Relaxed crystal structures

Sr4Bi6O19 (I23), relaxed in r2SCANh:
{"group": "I23", "cell": {"a": 9.692}, "sites": [["Sr", "8c", 0.1431, 0.1431, 0.1431], ["Bi", "12e", 0.166, 0.5, 0], ["O", "2a", 0, 0, 0], ["O", "12d", 0.3582, 0, 0], ["O", "24f", 0.0054, 0.285, 0.6764]]}

Sr8Bi11TaO38 (P2), relaxed in r2SCANh:
{"group": "P2", "cell": {"a": 9.672, "b": 9.671, "c": 9.678, "beta": 90.07}, "sites": [["Sr", "2e", 0.1436, 0, 0.358], ["Sr", "2e", 0.1442, 0.2889, 0.6413], ["Sr", "2e", 0.3562, 0.7838, 0.8568], ["Sr", "2e", 0.3606, 0.498, 0.1481], ["Bi", "1a", 0, 0.3092, 0], ["Bi", "1a", 0, 0.9767, 0], ["Bi", "1d", 0.5, 0.8071, 0.5], ["Bi", "2e", 0.001, 0.6425, 0.1661], ["Bi", "2e", 0.1668, 0.6413, 0.5004], ["Bi", "2e", 0.3339, 0.1443, 0.9996], ["Bi", "2e", 0.4997, 0.1412, 0.335], ["Ta", "1d", 0.5, 0.4771, 0.5], ["O", "1b", 0, 0.1441, 0.5], ["O", "1b", 0, 0.4991, 0.5], ["O", "1b", 0, 0.7831, 0.5], ["O", "1c", 0.5, 0.0026, 0], ["O", "1c", 0.5, 0.2868, 0], ["O", "1c", 0.5, 0.6411, 0], ["O", "2e", 0.0003, 0.1428, 0.1418], ["O", "2e", 0.0046, 0.8579, 0.8231], ["O", "2e", 0.0061, 0.4273, 0.1771], ["O", "2e", 0.1419, 0.6431, 0.9997], ["O", "2e", 0.176, 0.6356, 0.7156], ["O", "2e", 0.1779, 0.6467, 0.2853], ["O", "2e", 0.2152, 0.3209, 0.9946], ["O", "2e", 0.2157, 0.9671, 0.0043], ["O", "2e", 0.285, 0.8187, 0.5069], ["O", "2e", 0.2934, 0.4713, 0.4981], ["O", "2e", 0.3243, 0.1423, 0.784], ["O", "2e", 0.324, 0.1519, 0.2152], ["O", "2e", 0.3569, 0.1359, 0.4999], ["O", "2e", 0.4939, 0.9257, 0.3219], ["O", "2e", 0.4985, 0.3577, 0.6606], ["O", "2e", 0.4999, 0.6366, 0.3643]]}

Sr7Bi12MgO38 (R3), relaxed in r2SCANh:
{"group": "R3", "cell": {"a": 13.742, "c": 16.576}, "sites": [["Sr", "3a", 0, 0, 0], ["Sr", "9b", 0.0933, 0.1885, 0.1915], ["Sr", "9b", 0.0942, 0.9051, 0.6836], ["Bi", "9b", 0.0541, 0.4418, 0.5908], ["Bi", "9b", 0.0571, 0.2748, 0.425], ["Bi", "9b", 0.1111, 0.7191, 0.5344], ["Bi", "9b", 0.1173, 0.7235, 0.0364], ["Mg", "3a", 0, 0, 0.5037], ["O", "3a", 0, 0, 0.1428], ["O", "3a", 0, 0, 0.6224], ["O", "9b", 0.0146, 0.6495, 0.3026], ["O", "9b", 0.0184, 0.6462, 0.8026], ["O", "9b", 0.0303, 0.3581, 0.8265], ["O", "9b", 0.0365, 0.3565, 0.3272], ["O", "9b", 0.0846, 0.8764, 0.3443], ["O", "9b", 0.0864, 0.8804, 0.8466], ["O", "9b", 0.0878, 0.5393, 0.6969], ["O", "9b", 0.0904, 0.547, 0.1957], ["O", "9b", 0.1793, 0.071, 0.4432], ["O", "9b", 0.2007, 0.0805, 0.9429], ["O", "9b", 0.2118, 0.4293, 0.9316], ["O", "9b", 0.2118, 0.7844, 0.4306]]}

Sr8Bi11TaO38 (P2), relaxed in r2SCAN:
{"group": "P2", "cell": {"a": 9.701, "b": 9.7, "c": 9.707, "beta": 90.07}, "sites": [["Sr", "2e", 0.1434, 0, 0.358], ["Sr", "2e", 0.1443, 0.2892, 0.6411], ["Sr", "2e", 0.3562, 0.7834, 0.857], ["Sr", "2e", 0.3606, 0.4975, 0.1484], ["Bi", "1a", 0, 0.3095, 0], ["Bi", "1a", 0, 0.9762, 0], ["Bi", "1d", 0.5, 0.8074, 0.5], ["Bi", "2e", 0.0011, 0.6424, 0.1665], ["Bi", "2e", 0.1672, 0.6412, 0.5004], ["Bi", "2e", 0.3335, 0.1443, 0.9996], ["Bi", "2e", 0.4997, 0.141, 0.3347], ["Ta", "1d", 0.5, 0.477, 0.5], ["O", "1b", 0, 0.1442, 0.5], ["O", "1b", 0, 0.4982, 0.5], ["O", "1b", 0, 0.784, 0.5], ["O", "1c", 0.5, 0.0017, 0], ["O", "1c", 0.5, 0.2875, 0], ["O", "1c", 0.5, 0.6405, 0], ["O", "2e", 0.0003, 0.1427, 0.1426], ["O", "2e", 0.0064, 0.8583, 0.8214], ["O", "2e", 0.008, 0.4266, 0.1789], ["O", "2e", 0.1427, 0.643, 0.9997], ["O", "2e", 0.1776, 0.6337, 0.7162], ["O", "2e", 0.1798, 0.6484, 0.2848], ["O", "2e", 0.2158, 0.3226, 0.9928], ["O", "2e", 0.2163, 0.9653, 0.0061], ["O", "2e", 0.2845, 0.8203, 0.5086], ["O", "2e", 0.2935, 0.4701, 0.497], ["O", "2e", 0.3223, 0.154, 0.2158], ["O", "2e", 0.3227, 0.141, 0.7834], ["O", "2e", 0.3561, 0.1353, 0.4999], ["O", "2e", 0.4923, 0.925, 0.32], ["O", "2e", 0.4975, 0.3582, 0.661], ["O", "2e", 0.4998, 0.636, 0.6359]]}

Sr8Bi11PO38 (P2), relaxed in r2SCANh:
{"group": "P2", "cell": {"a": 9.569, "b": 9.503, "c": 9.667, "beta": 90.08}, "sites": [["Sr", "2e", 0.1449, 0, 0.6425], ["Sr", "2e", 0.1471, 0.708, 0.3607], ["Sr", "2e", 0.3514, 0.2131, 0.1385], ["Sr", "2e", 0.3684, 0.5025, 0.8384], ["Bi", "1a", 0, 0.0212, 0], ["Bi", "1a", 0, 0.6851, 0], ["Bi", "1d", 0.5, 0.1959, 0.5], ["Bi", "2e", 0.0018, 0.3551, 0.8327], ["Bi", "2e", 0.1716, 0.3613, 0.4994], ["Bi", "2e", 0.3339, 0.8477, 0.9997], ["Bi", "2e", 0.4992, 0.8517, 0.6607], ["P", "1d", 0.5, 0.5152, 0.5], ["O", "1b", 0, 0.22, 0.5], ["O", "1b", 0, 0.5074, 0.5], ["O", "1b", 0, 0.8557, 0.5], ["O", "1c", 0.5, 0.3557, 0], ["O", "1c", 0.5, 0.7023, 0], ["O", "1c", 0.5, 0.9922, 0], ["O", "2e", 0.0022, 0.8536, 0.1417], ["O", "2e", 0.0119, 0.5717, 0.8194], ["O", "2e", 0.0136, 0.1375, 0.1795], ["O", "2e", 0.142, 0.3517, 0.0009], ["O", "2e", 0.178, 0.372, 0.2845], ["O", "2e", 0.1808, 0.3452, 0.7145], ["O", "2e", 0.2159, 0.6687, 0.0088], ["O", "2e", 0.2174, 0.0293, 0.9865], ["O", "2e", 0.2848, 0.1776, 0.4877], ["O", "2e", 0.3144, 0.5244, 0.5097], ["O", "2e", 0.3261, 0.8274, 0.7837], ["O", "2e", 0.3265, 0.8502, 0.2157], ["O", "2e", 0.3528, 0.8676, 0.4997], ["O", "2e", 0.4898, 0.0741, 0.6793], ["O", "2e", 0.4929, 0.6292, 0.3658], ["O", "2e", 0.4971, 0.3816, 0.376]]}

Sr8Bi11SbO38 (P2), relaxed in r2SCANh:
{"group": "P2", "cell": {"a": 9.655, "b": 9.649, "c": 9.683, "beta": 90.04}, "sites": [["Sr", "2e", 0.1436, 0, 0.6428], ["Sr", "2e", 0.145, 0.7122, 0.3584], ["Sr", "2e", 0.3557, 0.216, 0.1422], ["Sr", "2e", 0.3603, 0.5032, 0.8519], ["Bi", "1a", 0, 0.0239, 0], ["Bi", "1a", 0, 0.6909, 0], ["Bi", "1d", 0.5, 0.192, 0.5], ["Bi", "2e", 0.0007, 0.3578, 0.8337], ["Bi", "2e", 0.1673, 0.3588, 0.5001], ["Bi", "2e", 0.3339, 0.856, 0.0002], ["Bi", "2e", 0.4998, 0.8571, 0.6645], ["Sb", "1d", 0.5, 0.5197, 0.5], ["O", "1b", 0, 0.2171, 0.5], ["O", "1b", 0, 0.5018, 0.5], ["O", "1b", 0, 0.8563, 0.5], ["O", "1c", 0.5, 0.359, 0], ["O", "1c", 0.5, 0.7131, 0], ["O", "1c", 0.5, 0.9983, 0], ["O", "2e", 0.0002, 0.8576, 0.1418], ["O", "2e", 0.0068, 0.1424, 0.1773], ["O", "2e", 0.0068, 0.5731, 0.8226], ["O", "2e", 0.142, 0.357, 0.0004], ["O", "2e", 0.1766, 0.3661, 0.2852], ["O", "2e", 0.1778, 0.3521, 0.7149], ["O", "2e", 0.2152, 0.6789, 0.0062], ["O", "2e", 0.2157, 0.0339, 0.9934], ["O", "2e", 0.2849, 0.1807, 0.4931], ["O", "2e", 0.2943, 0.5305, 0.5057], ["O", "2e", 0.3242, 0.8466, 0.7849], ["O", "2e", 0.3242, 0.8597, 0.2153], ["O", "2e", 0.3565, 0.8636, 0.5001], ["O", "2e", 0.4936, 0.074, 0.678], ["O", "2e", 0.4947, 0.6409, 0.3374], ["O", "2e", 0.4996, 0.3639, 0.3629]]}

Sr8Bi11AsO38 (P2), relaxed in r2SCANh:
{"group": "P2", "cell": {"a": 9.605, "b": 9.569, "c": 9.675, "beta": 90.2}, "sites": [["Sr", "2e", 0.1438, 0, 0.6432], ["Sr", "2e", 0.1473, 0.71, 0.3606], ["Sr", "2e", 0.3528, 0.2158, 0.1392], ["Sr", "2e", 0.3656, 0.5041, 0.8432], ["Bi", "1a", 0, 0.0231, 0], ["Bi", "1a", 0, 0.6885, 0], ["Bi", "1d", 0.5, 0.1948, 0.5], ["Bi", "2e", 0.001, 0.3572, 0.8332], ["Bi", "2e", 0.1696, 0.3605, 0.5003], ["Bi", "2e", 0.3339, 0.8521, 0.9996], ["Bi", "2e", 0.5, 0.8554, 0.3377], ["As", "1d", 0.5, 0.5173, 0.5], ["O", "1b", 0, 0.2191, 0.5], ["O", "1b", 0, 0.5055, 0.5], ["O", "1b", 0, 0.8559, 0.5], ["O", "1c", 0.5, 0.3584, 0], ["O", "1c", 0.5, 0.7077, 0], ["O", "1c", 0.5, 0.9956, 0], ["O", "2e", 0.0018, 0.8562, 0.1417], ["O", "2e", 0.0079, 0.5731, 0.8208], ["O", "2e", 0.011, 0.1405, 0.1785], ["O", "2e", 0.1421, 0.3548, 0.0009], ["O", "2e", 0.1777, 0.3697, 0.2856], ["O", "2e", 0.1791, 0.3496, 0.7152], ["O", "2e", 0.2157, 0.674, 0.006], ["O", "2e", 0.2167, 0.0321, 0.989], ["O", "2e", 0.2848, 0.1795, 0.4922], ["O", "2e", 0.3057, 0.5278, 0.5099], ["O", "2e", 0.3251, 0.8548, 0.2151], ["O", "2e", 0.3256, 0.837, 0.7839], ["O", "2e", 0.3544, 0.8678, 0.5], ["O", "2e", 0.4916, 0.6355, 0.3532], ["O", "2e", 0.4932, 0.0753, 0.6791], ["O", "2e", 0.4974, 0.374, 0.3694]]}

Sr7CaBi12O38 (R3), relaxed in r2SCANh:
{"group": "R3", "cell": {"a": 13.704, "c": 16.736}, "sites": [["Sr", "3a", 0, 0, 0], ["Sr", "9b", 0.0953, 0.1909, 0.6893], ["Sr", "9b", 0.0949, 0.9049, 0.1911], ["Ca", "3a", 0, 0, 0.5045], ["Bi", "9b", 0.0548, 0.4436, 0.589], ["Bi", "9b", 0.0559, 0.2761, 0.4226], ["Bi", "9b", 0.1109, 0.7219, 0.5329], ["Bi", "9b", 0.1131, 0.7226, 0.0333], ["O", "3a", 0, 0, 0.1428], ["O", "3a", 0, 0, 0.6373], ["O", "9b", 0.0115, 0.7002, 0.631], ["O", "9b", 0.0124, 0.702, 0.1307], ["O", "9b", 0.0346, 0.3559, 0.8233], ["O", "9b", 0.0366, 0.355, 0.3237], ["O", "9b", 0.0825, 0.8795, 0.346], ["O", "9b", 0.0821, 0.8807, 0.8478], ["O", "9b", 0.0922, 0.5447, 0.6927], ["O", "9b", 0.0953, 0.5488, 0.1919], ["O", "9b", 0.1965, 0.0799, 0.4423], ["O", "9b", 0.2052, 0.0833, 0.9426], ["O", "9b", 0.2135, 0.4284, 0.93], ["O", "9b", 0.2134, 0.7861, 0.4304]]}
